Relaxed structures from a DFT study of interstitial O at the 1/2⟨110⟩ 60° dislocation in Rh (Fm-3m)

They can include metastable forms and reference structures, such as a clean host or a free molecule. Learned potentials proposed many of the starting structures, and made any amorphous part.

The defect in the dipole's cell (ORh630), relaxed in PBEsol with the first 420 atoms held:
631
Lattice="40.6923 0 -0.6684 1.2043 26.2167 0.6924 0 0 8.0214" pbc="T T T"
Rh 39.639 9.877 -0.299
Rh 22.783 5.244 -0.15
Rh 38.204 7.618 -0.202
Rh 35.098 9.699 -0.171
Rh 36.579 11.949 -0.233
Rh 33.527 14.043 -0.163
Rh 33.828 0.95 -0.06
Rh 30.61 3.037 -0.112
Rh 35.337 3.162 -0.056
Rh 27.461 5.187 -0.125
Rh 32.133 5.243 -0.098
Rh 36.815 5.379 -0.078
Rh 24.398 7.395 -0.107
Rh 29.011 7.377 -0.102
Rh 19.806 7.525 -0.113
Rh 33.62 7.463 -0.122
Rh 25.966 9.565 -0.075
Rh 30.534 9.587 -0.102
Rh 21.406 9.667 -0.066
Rh 32.038 11.811 -0.119
Rh 38.6 1.124 0.007
Rh 40.088 3.338 0.003
Rh 2.021 7.829 0.24
Rh 0.868 5.543 0.703
Rh 35.343 20.712 0.672
Rh 36.815 22.917 0.705
Rh 38.303 25.131 0.701
Rh 2.701 1.299 0.774
Rh 40.088 20.876 0.786
Rh 41.566 23.092 0.764
Rh 7.524 1.367 0.937
Rh 4.237 3.482 0.891
Rh 40.325 14.306 0.942
Rh 38.699 18.637 0.91
Rh 12.33 1.321 1.006
Rh 9.119 3.534 1.036
Rh 40.47 7.722 1.049
Rh 38.845 12.043 1.031
Rh 37.264 16.377 1.008
Rh 13.991 3.427 1.091
Rh 5.761 5.64 1.101
Rh 37.373 9.78 1.11
Rh 35.793 14.118 1.095
Rh 25.124 5.201 1.198
Rh 29.797 5.202 1.227
Rh 20.435 5.313 1.179
Rh 34.471 5.305 1.249
Rh 15.682 5.508 1.171
Rh 10.679 5.668 1.161
Rh 22.096 7.448 1.227
Rh 26.704 7.371 1.234
Rh 31.317 7.41 1.23
Rh 35.918 7.533 1.186
Rh 17.535 7.624 1.223
Rh 13.092 7.872 1.235
Rh 32.817 9.634 1.207
Rh 34.31 11.87 1.167
Rh 36.211 1.033 1.312
Rh 32.972 3.09 1.255
Rh 37.709 3.246 1.306
Rh 39.172 5.462 1.281
Rh 8.712 7.89 1.279
Rh 28.251 9.561 1.252
Rh 19.139 9.757 1.275
Rh 14.644 9.988 1.295
Rh 10.167 10.113 1.344
Rh 16.198 12.118 1.341
Rh 4.257 7.856 1.431
Rh 5.706 10.07 1.444
Rh 7.198 12.293 1.428
Rh 11.697 12.292 1.371
Rh 13.247 14.443 1.402
Rh 8.709 14.504 1.432
Rh 2.382 25.305 1.436
Rh 2.685 12.212 1.54
Rh 4.172 14.444 1.496
Rh 1.112 16.556 1.548
Rh 5.676 16.668 1.478
Rh 10.244 16.691 1.451
Rh 2.59 18.792 1.498
Rh 7.199 18.879 1.478
Rh 11.812 18.861 1.483
Rh 4.077 21.012 1.474
Rh 13.427 21.012 1.526
Rh 8.749 21.069 1.501
Rh 5.6 23.218 1.488
Rh 7.151 25.407 1.544
Rh 1.209 9.975 1.613
Rh 10.326 23.24 1.551
Rh 11.919 25.398 1.622
Rh 35.906 25.035 1.999
Rh 0.304 1.219 2.051
Rh 1.797 3.434 2.077
Rh 37.731 20.793 2.1
Rh 39.194 23.009 2.075
Rh 40.692 25.222 2.07
Rh 5.11 1.342 2.204
Rh 40.986 18.722 2.196
Rh 9.931 1.367 2.315
Rh 6.673 3.512 2.323
Rh 3.327 5.594 2.303
Rh 41.111 12.137 2.288
Rh 39.531 16.474 2.272
Rh 36.434 18.532 2.334
Rh 14.732 1.227 2.363
Rh 16.392 3.313 2.441
Rh 11.568 3.517 2.406
Rh 39.639 9.877 2.374
Rh 36.579 11.949 2.441
Rh 38.059 14.212 2.351
Rh 35.003 16.28 2.438
Rh 22.783 5.244 2.524
Rh 27.461 5.187 2.549
Rh 18.073 5.403 2.511
Rh 13.223 5.612 2.504
Rh 8.193 5.663 2.482
Rh 38.204 7.618 2.472
Rh 35.098 9.699 2.502
Rh 33.527 14.043 2.511
Rh 33.828 0.95 2.613
Rh 30.61 3.037 2.562
Rh 35.337 3.162 2.617
Rh 32.133 5.243 2.576
Rh 36.815 5.379 2.596
Rh 24.398 7.395 2.567
Rh 29.011 7.377 2.572
Rh 19.806 7.525 2.561
Rh 33.62 7.463 2.552
Rh 15.296 7.746 2.563
Rh 10.905 7.923 2.589
Rh 25.966 9.565 2.599
Rh 30.534 9.587 2.572
Rh 21.406 9.667 2.608
Rh 16.886 9.868 2.619
Rh 32.038 11.811 2.554
Rh 38.6 1.124 2.681
Rh 40.088 3.338 2.677
Rh 6.492 7.859 2.666
Rh 7.936 10.096 2.723
Rh 12.404 10.082 2.652
Rh 13.949 12.223 2.691
Rh 9.446 12.31 2.731
Rh 15.511 14.36 2.73
Rh 4.946 12.263 2.812
Rh 6.442 14.485 2.795
Rh 10.978 14.492 2.751
Rh 3.393 16.621 2.843
Rh 7.96 16.694 2.798
Rh 12.528 16.655 2.783
Rh 4.893 18.845 2.82
Rh 9.506 18.885 2.816
Rh 1.739 20.95 2.801
Rh 6.413 21.054 2.822
Rh 3.238 23.165 2.794
Rh 4.764 25.371 2.82
Rh 2.021 7.829 2.913
Rh 3.464 10.04 2.855
Rh 1.901 14.385 2.884
Rh 11.086 21.055 2.852
Rh 7.963 23.243 2.859
Rh 12.687 23.206 2.908
Rh 9.538 25.418 2.928
Rh 14.3 25.339 2.979
Rh 35.343 20.712 3.346
Rh 2.701 1.299 3.447
Rh 0.868 5.543 3.376
Rh 36.815 22.917 3.379
Rh 41.566 23.092 3.438
Rh 38.303 25.131 3.375
Rh 40.088 20.876 3.459
Rh 7.524 1.367 3.611
Rh 4.237 3.482 3.565
Rh 40.325 14.306 3.616
Rh 38.699 18.637 3.584
Rh 12.33 1.321 3.679
Rh 9.119 3.534 3.71
Rh 40.47 7.722 3.722
Rh 38.845 12.043 3.705
Rh 37.264 16.377 3.682
Rh 13.991 3.427 3.765
Rh 15.682 5.508 3.845
Rh 5.761 5.64 3.775
Rh 10.679 5.668 3.835
Rh 37.373 9.78 3.784
Rh 34.31 11.87 3.84
Rh 35.793 14.118 3.769
Rh 32.972 3.09 3.929
Rh 25.124 5.201 3.871
Rh 29.797 5.202 3.901
Rh 20.435 5.313 3.852
Rh 34.471 5.305 3.923
Rh 22.096 7.448 3.901
Rh 26.704 7.371 3.908
Rh 31.317 7.41 3.904
Rh 35.918 7.533 3.86
Rh 17.535 7.624 3.897
Rh 13.092 7.872 3.909
Rh 28.251 9.561 3.926
Rh 32.817 9.634 3.881
Rh 19.139 9.757 3.949
Rh 36.211 1.033 3.985
Rh 37.709 3.246 3.98
Rh 39.172 5.462 3.955
Rh 8.712 7.89 3.953
Rh 14.644 9.988 3.969
Rh 10.167 10.113 4.018
Rh 16.198 12.118 4.015
Rh 11.697 12.292 4.044
Rh 4.257 7.856 4.105
Rh 5.706 10.07 4.117
Rh 7.198 12.293 4.102
Rh 13.247 14.443 4.076
Rh 8.709 14.504 4.106
Rh 10.244 16.691 4.125
Rh 4.077 21.012 4.148
Rh 2.382 25.305 4.11
Rh 2.685 12.212 4.213
Rh 4.172 14.444 4.17
Rh 1.112 16.556 4.222
Rh 5.676 16.668 4.152
Rh 2.59 18.792 4.172
Rh 7.199 18.879 4.152
Rh 11.812 18.861 4.156
Rh 13.427 21.012 4.2
Rh 8.749 21.069 4.175
Rh 5.6 23.218 4.161
Rh 10.326 23.24 4.225
Rh 7.151 25.407 4.217
Rh 1.209 9.975 4.286
Rh 11.919 25.398 4.295
Rh 0.304 1.219 4.725
Rh 39.194 23.009 4.749
Rh 35.906 25.035 4.672
Rh 40.692 25.222 4.744
Rh 1.797 3.434 4.751
Rh 37.731 20.793 4.774
Rh 5.11 1.342 4.877
Rh 39.531 16.474 4.946
Rh 40.986 18.722 4.87
Rh 14.732 1.227 5.036
Rh 9.931 1.367 4.989
Rh 6.672 3.512 4.996
Rh 3.327 5.594 4.977
Rh 39.639 9.877 5.048
Rh 41.111 12.137 4.962
Rh 38.059 14.212 5.025
Rh 36.434 18.532 5.008
Rh 16.392 3.313 5.115
Rh 11.568 3.517 5.079
Rh 38.204 7.618 5.146
Rh 36.579 11.949 5.114
Rh 35.003 16.28 5.112
Rh 30.61 3.037 5.236
Rh 22.783 5.244 5.198
Rh 27.461 5.187 5.223
Rh 32.133 5.243 5.25
Rh 18.073 5.403 5.184
Rh 13.223 5.612 5.177
Rh 8.193 5.663 5.156
Rh 24.398 7.395 5.241
Rh 29.011 7.377 5.246
Rh 19.806 7.525 5.234
Rh 33.62 7.463 5.226
Rh 15.296 7.746 5.237
Rh 30.534 9.587 5.246
Rh 35.098 9.699 5.176
Rh 32.038 11.811 5.228
Rh 33.527 14.043 5.185
Rh 33.828 0.95 5.287
Rh 35.337 3.162 5.291
Rh 40.088 3.338 5.35
Rh 36.815 5.379 5.27
Rh 6.492 7.859 5.34
Rh 10.905 7.923 5.263
Rh 25.966 9.565 5.272
Rh 21.406 9.667 5.282
Rh 16.886 9.868 5.293
Rh 12.404 10.082 5.325
Rh 38.6 1.124 5.354
Rh 7.936 10.096 5.397
Rh 13.949 12.223 5.365
Rh 9.446 12.31 5.404
Rh 15.511 14.36 5.403
Rh 10.978 14.492 5.425
Rh 3.464 10.04 5.529
Rh 4.946 12.263 5.486
Rh 6.442 14.485 5.469
Rh 3.393 16.621 5.517
Rh 7.96 16.694 5.472
Rh 12.528 16.655 5.456
Rh 4.893 18.845 5.494
Rh 9.506 18.885 5.49
Rh 1.739 20.95 5.475
Rh 6.413 21.054 5.496
Rh 11.086 21.055 5.526
Rh 3.238 23.165 5.468
Rh 7.963 23.243 5.533
Rh 4.764 25.371 5.494
Rh 2.021 7.829 5.587
Rh 1.901 14.385 5.557
Rh 12.687 23.206 5.582
Rh 9.538 25.418 5.602
Rh 14.3 25.339 5.653
Rh 0.868 5.543 6.05
Rh 35.343 20.712 6.02
Rh 38.303 25.131 6.049
Rh 2.701 1.299 6.121
Rh 40.088 20.876 6.133
Rh 36.815 22.917 6.052
Rh 41.566 23.092 6.112
Rh 4.237 3.482 6.239
Rh 7.524 1.367 6.284
Rh 40.325 14.306 6.29
Rh 38.699 18.637 6.258
Rh 12.33 1.321 6.353
Rh 13.991 3.427 6.438
Rh 9.119 3.534 6.383
Rh 5.761 5.64 6.449
Rh 40.47 7.722 6.396
Rh 38.845 12.043 6.378
Rh 35.793 14.118 6.442
Rh 37.264 16.377 6.356
Rh 25.124 5.201 6.545
Rh 20.435 5.313 6.526
Rh 15.682 5.508 6.518
Rh 10.679 5.668 6.509
Rh 35.918 7.533 6.533
Rh 37.373 9.78 6.457
Rh 34.31 11.87 6.514
Rh 32.972 3.09 6.603
Rh 29.797 5.202 6.575
Rh 34.471 5.305 6.596
Rh 39.172 5.462 6.629
Rh 22.096 7.448 6.574
Rh 26.704 7.371 6.581
Rh 31.317 7.41 6.577
Rh 17.535 7.624 6.571
Rh 8.712 7.89 6.627
Rh 13.092 7.872 6.583
Rh 28.251 9.561 6.599
Rh 32.817 9.634 6.554
Rh 19.139 9.757 6.622
Rh 14.644 9.988 6.643
Rh 36.211 1.033 6.659
Rh 37.709 3.246 6.654
Rh 10.167 10.113 6.691
Rh 16.198 12.118 6.689
Rh 11.697 12.292 6.718
Rh 4.257 7.856 6.778
Rh 5.706 10.071 6.791
Rh 7.198 12.293 6.775
Rh 4.172 14.444 6.843
Rh 13.247 14.443 6.75
Rh 8.709 14.504 6.78
Rh 5.676 16.668 6.826
Rh 10.244 16.691 6.799
Rh 2.59 18.792 6.846
Rh 7.199 18.879 6.826
Rh 11.812 18.861 6.83
Rh 4.077 21.012 6.821
Rh 8.749 21.069 6.848
Rh 5.6 23.218 6.835
Rh 2.382 25.305 6.784
Rh 2.685 12.212 6.887
Rh 1.112 16.556 6.895
Rh 13.427 21.012 6.874
Rh 10.326 23.24 6.898
Rh 7.151 25.407 6.891
Rh 1.209 9.975 6.96
Rh 11.919 25.398 6.969
Rh 35.906 25.035 7.346
Rh 0.304 1.219 7.398
Rh 1.797 3.434 7.424
Rh 37.731 20.793 7.447
Rh 39.194 23.009 7.422
Rh 40.692 25.222 7.417
Rh 40.986 18.722 7.544
Rh 5.11 1.342 7.551
Rh 41.111 12.137 7.635
Rh 39.531 16.474 7.62
Rh 14.732 1.227 7.71
Rh 9.931 1.367 7.662
Rh 6.672 3.512 7.67
Rh 3.327 5.594 7.651
Rh 38.059 14.212 7.698
Rh 36.434 18.532 7.681
Rh 16.392 3.313 7.788
Rh 11.568 3.517 7.753
Rh 8.193 5.663 7.829
Rh 35.003 16.28 7.785
Rh 18.073 5.403 7.858
Rh 13.223 5.612 7.851
Rh 15.296 7.746 7.911
Rh 10.905 7.924 7.936
Rh 6.492 7.859 8.014
Rh 16.886 9.868 7.967
Rh 12.404 10.082 7.999
Rh 13.949 12.223 8.038
Rh 7.936 10.096 8.07
Rh 9.446 12.31 8.078
Rh 15.511 14.36 8.078
Rh 6.442 14.485 8.143
Rh 10.978 14.492 8.1
Rh 7.96 16.694 8.146
Rh 12.528 16.655 8.131
Rh 1.739 20.95 8.149
Rh 3.238 23.165 8.142
Rh 3.464 10.04 8.202
Rh 4.946 12.263 8.16
Rh 1.901 14.385 8.232
Rh 3.393 16.621 8.191
Rh 4.893 18.845 8.168
Rh 9.506 18.885 8.164
Rh 6.413 21.054 8.171
Rh 11.086 21.055 8.2
Rh 7.963 23.243 8.207
Rh 4.764 25.371 8.168
Rh 12.687 23.206 8.256
Rh 14.3 25.339 8.327
Rh 9.538 25.418 8.276
Rh 19.526 1.004 -0.279
Rh 24.294 0.854 -0.233
Rh 29.076 0.863 -0.154
Rh 25.886 3.015 -0.169
Rh 21.159 3.11 -0.205
Rh 27.501 11.753 -0.059
Rh 29.01 13.964 -0.055
Rh 22.964 11.806 -0.028
Rh 24.513 13.953 0.004
Rh 26.032 16.15 0.025
Rh 27.5 18.381 0.087
Rh 23.079 18.314 0.153
Rh 20.427 20.747 0.227
Rh 30.503 20.618 0.309
Rh 25.805 20.658 0.332
Rh 22.22 22.815 0.296
Rh 27.214 22.777 0.389
Rh 23.889 24.918 0.385
Rh 32.011 22.781 0.515
Rh 28.735 24.916 0.468
Rh 33.522 24.964 0.61
Rh 17.131 1.119 1.042
Rh 26.681 0.84 1.136
Rh 21.916 0.906 1.078
Rh 23.523 3.046 1.148
Rh 18.782 3.204 1.117
Rh 34.192 18.423 1.128
Rh 31.455 0.892 1.235
Rh 28.247 3.015 1.196
Rh 31.265 13.99 1.234
Rh 32.746 16.21 1.19
Rh 23.684 9.597 1.266
Rh 25.235 11.758 1.295
Rh 29.768 11.771 1.252
Rh 20.698 11.891 1.319
Rh 26.762 13.949 1.316
Rh 28.266 16.164 1.319
Rh 22.256 14.019 1.357
Rh 17.761 14.25 1.382
Rh 23.799 16.148 1.395
Rh 19.313 16.383 1.429
Rh 14.8 16.587 1.442
Rh 29.72 18.391 1.373
Rh 25.281 18.345 1.455
Rh 20.896 18.508 1.486
Rh 16.39 18.73 1.489
Rh 22.941 20.616 1.553
Rh 28.12 20.605 1.598
Rh 18.095 20.854 1.55
Rh 19.805 22.948 1.612
Rh 15.05 23.144 1.587
Rh 24.641 22.723 1.672
Rh 21.481 25.022 1.695
Rh 16.686 25.25 1.659
Rh 32.934 20.661 1.791
Rh 29.601 22.758 1.77
Rh 26.297 24.888 1.76
Rh 31.125 24.926 1.868
Rh 34.433 22.831 1.977
Rh 24.295 0.851 2.441
Rh 19.527 1.006 2.396
Rh 29.068 0.855 2.519
Rh 25.884 3.014 2.505
Rh 21.158 3.114 2.468
Rh 27.503 11.749 2.614
Rh 22.964 11.806 2.646
Rh 29.011 13.963 2.617
Rh 30.501 16.18 2.599
Rh 31.957 18.384 2.601
Rh 18.444 11.998 2.666
Rh 24.511 13.949 2.677
Rh 20.006 14.133 2.707
Rh 26.037 16.137 2.698
Rh 21.555 16.256 2.75
Rh 17.063 16.496 2.774
Rh 23.098 18.359 2.807
Rh 27.488 18.381 2.759
Rh 18.656 18.627 2.825
Rh 14.105 18.806 2.824
Rh 25.61 20.588 2.902
Rh 20.474 20.748 2.88
Rh 15.747 20.944 2.872
Rh 17.421 23.055 2.936
Rh 30.551 20.617 2.978
Rh 27.136 22.727 3.05
Rh 22.222 22.812 2.967
Rh 19.081 25.142 3.011
Rh 23.889 24.921 3.062
Rh 28.708 24.895 3.139
Rh 32.02 22.786 3.189
Rh 33.526 24.966 3.283
Rh 17.131 1.118 3.716
Rh 26.678 0.838 3.809
Rh 21.916 0.908 3.754
Rh 23.523 3.046 3.821
Rh 18.782 3.204 3.791
Rh 34.19 18.425 3.802
Rh 31.456 0.893 3.908
Rh 28.247 3.014 3.869
Rh 23.684 9.597 3.94
Rh 29.768 11.772 3.927
Rh 31.265 13.99 3.908
Rh 32.745 16.211 3.864
Rh 25.235 11.757 3.97
Rh 20.698 11.892 3.992
Rh 26.762 13.945 3.985
Rh 22.256 14.022 4.029
Rh 28.267 16.164 3.992
Rh 29.723 18.397 4.04
Rh 17.761 14.25 4.056
Rh 23.798 16.153 4.065
Rh 19.312 16.382 4.1
Rh 14.801 16.587 4.116
Rh 25.283 18.329 4.11
Rh 20.894 18.507 4.155
Rh 16.39 18.73 4.163
Rh 22.912 20.606 4.217
Rh 28.135 20.598 4.246
Rh 18.095 20.853 4.205
Rh 24.64 22.704 4.345
Rh 19.805 22.948 4.282
Rh 15.049 23.144 4.261
Rh 16.686 25.25 4.333
Rh 29.607 22.761 4.429
Rh 26.294 24.88 4.431
Rh 21.481 25.022 4.366
Rh 32.925 20.664 4.468
Rh 31.129 24.927 4.54
Rh 34.431 22.83 4.651
Rh 24.292 0.853 5.113
Rh 19.527 1.005 5.07
Rh 21.159 3.111 5.141
Rh 29.074 0.862 5.193
Rh 25.886 3.015 5.179
Rh 22.963 11.807 5.319
Rh 27.501 11.753 5.29
Rh 18.444 11.997 5.339
Rh 24.513 13.954 5.347
Rh 29.01 13.964 5.29
Rh 30.501 16.18 5.273
Rh 31.957 18.387 5.275
Rh 20.005 14.13 5.381
Rh 21.544 16.239 5.422
Rh 26.033 16.15 5.377
Rh 17.064 16.496 5.447
Rh 27.51 18.366 5.428
Rh 23.08 18.319 5.458
Rh 18.654 18.628 5.496
Rh 14.107 18.807 5.497
Rh 25.831 20.607 5.474
Rh 20.428 20.745 5.538
Rh 15.762 20.944 5.546
Rh 30.511 20.617 5.649
Rh 22.227 22.817 5.634
Rh 17.421 23.054 5.61
Rh 27.209 22.763 5.726
Rh 23.888 24.912 5.733
Rh 19.078 25.142 5.684
Rh 28.731 24.914 5.811
Rh 32.013 22.784 5.862
Rh 33.524 24.965 5.956
Rh 21.913 0.909 6.427
Rh 17.131 1.118 6.389
Rh 26.679 0.841 6.483
Rh 23.525 3.046 6.495
Rh 28.249 3.017 6.544
Rh 18.782 3.204 6.465
Rh 32.745 16.211 6.538
Rh 34.189 18.426 6.477
Rh 31.458 0.894 6.582
Rh 23.684 9.598 6.614
Rh 25.234 11.761 6.644
Rh 29.768 11.772 6.6
Rh 31.264 13.991 6.582
Rh 20.697 11.89 6.666
Rh 22.257 14.016 6.704
Rh 26.763 13.951 6.662
Rh 17.758 14.245 6.729
Rh 23.791 16.137 6.74
Rh 28.267 16.161 6.667
Rh 29.727 18.386 6.719
Rh 19.308 16.379 6.775
Rh 14.801 16.587 6.789
Rh 25.268 18.308 6.78
Rh 20.88 18.497 6.832
Rh 16.391 18.729 6.836
O 24.565 20.227 6.909
Rh 22.621 20.538 6.891
Rh 28.15 20.602 6.934
Rh 18.1 20.855 6.888
Rh 15.049 23.143 6.934
Rh 24.718 22.792 7.031
Rh 19.811 22.948 6.957
Rh 21.48 25.019 7.041
Rh 16.686 25.25 7.007
Rh 32.913 20.661 7.138
Rh 29.612 22.771 7.11
Rh 26.315 24.896 7.104
Rh 31.135 24.931 7.215
Rh 34.426 22.828 7.324
Rh 30.501 16.179 7.948
Rh 18.444 11.996 8.014
Rh 31.957 18.386 7.951
Rh 20.005 14.13 8.054
Rh 21.545 16.237 8.098
Rh 17.063 16.496 8.122
Rh 18.652 18.628 8.177
Rh 14.108 18.807 8.171
Rh 15.761 20.944 8.22
Rh 17.421 23.054 8.284
Rh 19.078 25.142 8.359
